Relaxed structures: I4/mmm NbPd3(001) on P42/mnm SnO2(100)

5 cells of NbPd3(001) on 5 of SnO2(100), with [110] along [01-1]; the film is strained by +4.2% and −3.8% in the plane and −0.2% along its normal. The learned potential PET-MAD placed the film on the substrate, for up to three pairs of terminations. DFT then relaxed up to 6 Å on each side of the interface, with the rest of the substrate held and the rest of the film rigid, and the same atoms of each slab alone.

The interface (15 Nb, 80 O, 45 Pd and 40 Sn atoms), relaxed in r2SCAN+rVV10:
180
Lattice="3.2048 4.7519 0 -9.6145 9.5039 0 0 0 43.2" pbc="T T F"
O -0.001 1.725 6.503
O -6.41 6.477 6.503
O -3.206 6.477 6.503
O -0.001 6.477 6.503
O -6.41 11.229 6.503
Sn -1.603 2.321 7.538
Sn -4.808 7.073 7.538
Sn -1.604 7.073 7.538
Sn -8.013 11.825 7.538
Sn -4.808 11.825 7.538
O -3.205 3.425 8.397
O 0 3.425 8.397
O -6.41 8.177 8.397
O -3.205 8.177 8.397
O -6.41 12.929 8.397
O -4.809 5.725 9.055
O -1.604 5.725 9.055
O 1.601 5.725 9.055
O -8.013 10.477 9.055
O -4.809 10.477 9.055
Sn -0.001 0.005 9.94
Sn -3.206 4.757 9.94
Sn -0.001 4.757 9.94
Sn -6.411 9.509 9.94
Sn -3.206 9.509 9.94
O -1.604 3.822 10.847
O 1.601 3.822 10.847
O -8.013 8.574 10.847
O -4.809 8.574 10.847
O -1.604 8.574 10.847
O 0 1.451 11.399
O -3.205 6.203 11.399
O 0 6.203 11.399
O -6.41 10.955 11.399
O -3.205 10.955 11.399
Sn -1.602 2.376 12.312
Sn 1.602 2.376 12.312
Sn -4.807 7.128 12.312
Sn -1.602 7.128 12.312
Sn -4.807 11.88 12.312
O -3.205 3.3 13.235
O 0 3.3 13.235
O -6.41 8.052 13.235
O -3.205 8.052 13.235
O -6.41 12.803 13.235
O -4.807 5.676 13.764
O -1.602 5.676 13.764
O 1.602 5.676 13.764
O -8.012 10.427 13.764
O -4.807 10.427 13.764
Sn 0 0 14.688
Sn -3.205 4.752 14.688
Sn 0 4.752 14.688
Sn -6.41 9.504 14.688
Sn -3.205 9.504 14.688
O -1.602 3.828 15.611
O 1.602 3.828 15.611
O -8.012 8.58 15.611
O -4.807 8.58 15.611
O -1.602 8.58 15.611
O 0 1.452 16.14
O -3.205 6.204 16.14
O 0 6.204 16.14
O -6.41 10.956 16.14
O -3.205 10.956 16.14
Sn -1.602 2.376 17.064
Sn 1.602 2.376 17.064
Sn -4.807 7.128 17.064
Sn -1.602 7.128 17.064
Sn -4.807 11.88 17.064
O -3.205 3.3 17.987
O 0 3.3 17.987
O -6.41 8.052 17.987
O -3.205 8.052 17.987
O -6.41 12.803 17.987
O -4.807 5.676 18.516
O -1.602 5.676 18.516
O 1.602 5.676 18.516
O -8.012 10.427 18.516
O -4.807 10.427 18.516
Sn 0 0 19.439
Sn -3.205 4.752 19.439
Sn 0 4.752 19.439
Sn -6.41 9.504 19.439
Sn -3.205 9.504 19.439
O -1.597 3.868 20.402
O 1.609 3.875 20.402
O -8.011 8.614 20.407
O -4.809 8.59 20.406
O -1.607 8.599 20.408
O 0.018 1.513 20.857
O -3.204 6.202 20.878
O 0.002 6.237 20.866
O -6.407 10.995 20.867
O -3.228 10.972 20.863
Sn -1.591 2.398 21.799
Sn 1.62 2.408 21.805
Sn -4.819 7.061 21.791
Sn -1.601 7.099 21.817
Sn -4.818 11.873 21.808
O -3.212 3.189 22.843
O -6.398 7.936 22.809
O -3.236 7.874 22.843
O 0.031 3.223 22.864
O -6.383 12.758 22.855
O 1.63 5.583 23.1
O -4.879 5.46 23.154
O -1.609 5.492 23.151
O -4.813 10.342 23.207
O -7.963 10.383 23.164
Sn 0.03 0.14 24.165
Sn -3.229 4.753 24.202
Sn 0.034 4.83 24.169
Sn -3.247 9.428 24.202
Sn -6.404 9.465 24.155
O -1.522 2.903 25.317
O -1.581 7.272 25.332
O -5.332 6.778 25.543
O -7.579 12.406 25.839
O -5.056 11.488 25.944
Pd -7.923 8.934 26.281
Pd 0.161 1.737 26.481
Pd -4.56 8.867 26.466
Pd -0.199 5.813 26.584
Pd -3.853 5.242 26.695
Nb -1.818 3.699 26.93
Nb -6.521 6.604 26.887
Nb -2.345 7.62 26.916
Nb 1.916 4.435 26.98
Nb -6.657 11.013 26.95
Pd -1.575 1.83 28.825
Pd -4.39 7.12 28.833
Pd -0.547 8.076 28.8
Pd -6.612 8.558 28.757
Pd -2.797 9.545 28.793
Pd 0.05 4.158 28.861
Pd -2.102 5.735 28.857
Pd -8.904 9.915 28.859
Pd -5.052 10.925 29.033
Pd -7.295 12.326 29.026
Pd -1.867 3.786 30.848
Nb -4.078 5.231 30.829
Pd -6.295 6.664 30.846
Pd -2.463 7.637 30.835
Nb 0.339 2.303 30.872
Pd 1.978 4.75 30.867
Nb -0.251 6.161 30.869
Nb -4.729 8.966 30.863
Pd -7 10.387 30.873
Nb -5.329 12.863 30.895
Pd -1.524 1.885 32.841
Pd 0.077 4.26 32.832
Pd -2.165 5.686 32.841
Pd -4.409 7.111 32.832
Pd -0.563 8.061 32.832
Pd -6.652 8.537 32.841
Pd -2.806 9.488 32.841
Pd -8.896 9.962 32.832
Pd -5.05 10.913 32.832
Pd -7.293 12.339 32.841
Pd 0.395 2.36 34.836
Pd -4.092 5.211 34.836
Pd -0.246 6.161 34.836
Pd -4.733 9.013 34.836
Pd -5.373 12.814 34.836
Nb -1.842 3.791 34.855
Nb 2.004 4.741 34.855
Nb -6.329 6.642 34.855
Nb -2.483 7.592 34.855
Nb -6.97 10.444 34.855
Pd -1.523 1.886 36.701
Pd 0.08 4.262 36.705
Pd -2.164 5.687 36.701
Pd -4.407 7.114 36.705
Pd -0.561 8.064 36.705
Pd -6.651 8.539 36.701
Pd -2.805 9.489 36.701
Pd -8.894 9.965 36.705
Pd -5.048 10.915 36.705
Pd -7.292 12.34 36.701

The strained slab of I4/mmm NbPd3(001) alone (15 Nb and 45 Pd atoms), relaxed in r2SCAN+rVV10:
60
Lattice="3.2048 4.7519 0 -9.6145 9.5039 0 0 0 23.04" pbc="T T F"
Pd 0.425 2.323 6.623
Nb -1.818 3.747 6.635
Nb 2.028 4.698 6.635
Pd -4.062 5.174 6.623
Pd -0.216 6.124 6.623
Nb -6.305 6.599 6.635
Nb -2.459 7.549 6.635
Pd -4.703 8.975 6.623
Nb -6.946 10.4 6.635
Pd -5.344 12.777 6.623
Pd -1.498 1.847 8.576
Pd 0.105 4.223 8.597
Pd -2.139 5.649 8.576
Pd -4.382 7.074 8.597
Pd -0.536 8.025 8.597
Pd -6.626 8.5 8.576
Pd -2.78 9.45 8.576
Pd -8.869 9.926 8.597
Pd -5.023 10.876 8.597
Pd -7.267 12.301 8.576
Nb 0.425 2.322 10.609
Pd -1.818 3.748 10.579
Pd 2.028 4.698 10.579
Nb -4.061 5.173 10.609
Nb -0.216 6.123 10.609
Pd -6.305 6.599 10.579
Pd -2.459 7.549 10.579
Nb -4.702 8.974 10.609
Pd -6.946 10.4 10.579
Nb -5.343 12.776 10.609
Pd -1.497 1.847 12.57
Pd 0.105 4.222 12.561
Pd -2.138 5.648 12.57
Pd -4.382 7.073 12.561
Pd -0.536 8.023 12.561
Pd -6.625 8.499 12.57
Pd -2.779 9.45 12.57
Pd -8.869 9.924 12.561
Pd -5.023 10.875 12.561
Pd -7.266 12.301 12.57
Pd 0.422 2.322 14.566
Nb -1.814 3.753 14.585
Nb 2.031 4.703 14.585
Pd -4.064 5.173 14.566
Pd -0.219 6.123 14.566
Nb -6.301 6.604 14.585
Nb -2.455 7.554 14.585
Pd -4.705 8.975 14.566
Nb -6.942 10.405 14.585
Pd -5.346 12.776 14.566
Pd -1.496 1.848 16.431
Pd 0.107 4.224 16.434
Pd -2.137 5.649 16.431
Pd -4.38 7.076 16.434
Pd -0.534 8.026 16.434
Pd -6.624 8.501 16.431
Pd -2.778 9.451 16.431
Pd -8.866 9.927 16.434
Pd -5.021 10.877 16.434
Pd -7.265 12.302 16.431
